Relaxed crystal structures

LiRuZnSb (F-43m), relaxed in r2SCAN+rVV10:
{"group": "F-43m", "cell": {"a": 6.226}, "sites": [["Sb", "4a", 0, 0, 0], ["Zn", "4b", 0.5, 0.5, 0.5], ["Ru", "4c", 0.25, 0.25, 0.25], ["Li", "4d", 0.75, 0.75, 0.75]]}

Mg2RhCuSb2 (P-4m2), relaxed in r2SCAN+rVV10:
{"group": "P-4m2", "cell": {"a": 4.35, "c": 6.21}, "sites": [["Cu", "1a", 0, 0, 0], ["Rh", "1c", 0.5, 0.5, 0.5], ["Sb", "2g", 0, 0.5, 0.2499], ["Mg", "2g", 0, 0.5, 0.7482]]}

RhCuCd2Sb2 (I-42d), relaxed in r2SCAN+rVV10:
{"group": "I-42d", "cell": {"a": 6.27, "c": 12.581}, "sites": [["Cu", "4a", 0, 0, 0], ["Rh", "4b", 0, 0, 0.5], ["Sb", "8d", 0.2545, 0.25, 0.125], ["Cd", "8d", 0.7588, 0.25, 0.125]]}

MgRhCuCdSb2 (Cc), relaxed in r2SCAN+rVV10:
{"group": "Cc", "cell": {"a": 8.796, "b": 8.794, "c": 7.602, "beta": 124.91}, "sites": [["Cu", "4a", 0, 0.8764, 0], ["Rh", "4a", 0.4973, 0.8741, -0.0007], ["Sb", "4a", 0.8749, 0.8746, 0.2535], ["Sb", "4a", 0.3719, 0.8764, 0.2453], ["Mg", "4a", 0.6259, 0.6266, 0.2496], ["Cd", "4a", 0.6293, 0.1287, 0.2497]]}

Mg3Rh2Cu2CdSb4 (Pm), relaxed in r2SCAN+rVV10:
{"group": "Pm", "cell": {"a": 17.491, "b": 4.374, "c": 6.228, "beta": 89.98}, "sites": [["Rh", "1a", -0.001, 0, 0], ["Sb", "1b", -0.0036, 0.5, 0.2468], ["Cd", "1b", -0.0001, 0.5, 0.7372], ["Cu", "1b", 0.1278, 0.5, 0.5004], ["Sb", "1a", 0.128, 0, 0.753], ["Cd", "1a", 0.1253, 0, 0.2579], ["Rh", "1a", 0.2515, 0, 0.0006], ["Sb", "1b", 0.2547, 0.5, 0.2512], ["Mg", "1b", 0.2527, 0.5, 0.7542], ["Cu", "1b", 0.3769, 0.5, 0.5035], ["Sb", "1a", 0.3763, 0, 0.7528], ["Mg", "1a", 0.3771, 0, 0.2504], ["Rh", "1a", 0.5008, 0, 0.0019], ["Sb", "1b", 0.5003, 0.5, 0.2512], ["Mg", "1b", 0.5007, 0.5, 0.756], ["Cu", "1b", 0.6245, 0.5, 0.5015], ["Sb", "1a", 0.6245, 0, 0.7501], ["Mg", "1a", 0.6244, 0, 0.2513], ["Rh", "1a", 0.7484, 0, 0.0015], ["Sb", "1b", 0.7485, 0.5, 0.2503], ["Mg", "1b", 0.7478, 0.5, 0.7549], ["Cu", "1b", 0.8721, 0.5, 0.5001], ["Sb", "1a", 0.8716, 0, 0.7519], ["Mg", "1a", 0.8728, 0, 0.2475]]}

Mg3Rh2Cu2CdSb4 (P-4m2), relaxed in r2SCAN+rVV10:
{"group": "P-4m2", "cell": {"a": 4.373, "c": 12.42}, "sites": [["Cd", "1a", 0, 0, 0], ["Sb", "1b", 0.5, 0.5, 0], ["Rh", "2g", 0, 0.5, 0.1311], ["Sb", "2e", 0, 0, 0.2546], ["Mg", "2f", 0.5, 0.5, 0.2506], ["Cu", "2g", 0, 0.5, 0.622], ["Mg", "1d", 0, 0, 0.5], ["Sb", "1c", 0.5, 0.5, 0.5]]}

Mg3Rh2Cu2CdSb4 (Pm), relaxed in r2SCAN+rVV10:
{"group": "Pm", "cell": {"a": 7.541, "b": 4.298, "c": 7.265, "beta": 92.43}, "sites": [["Cd", "1a", 0.021, 0, 0.18], ["Mg", "1a", 0.4913, 0, 0.2609], ["Mg", "1b", 0.9993, 0.5, 0.7865], ["Mg", "1b", 0.537, 0.5, 0.7311], ["Rh", "1a", 0.0987, 0, 0.5547], ["Rh", "1a", 0.6421, 0, 0.924], ["Cu", "1b", 0.9137, 0.5, 0.426], ["Cu", "1b", 0.2542, 0.5, 0.0821], ["Sb", "1a", 0.7537, 0, 0.5759], ["Sb", "1a", 0.2866, 0, 0.8768], ["Sb", "1b", 0.2774, 0.5, 0.4377], ["Sb", "1b", 0.7489, 0.5, 0.1029]]}
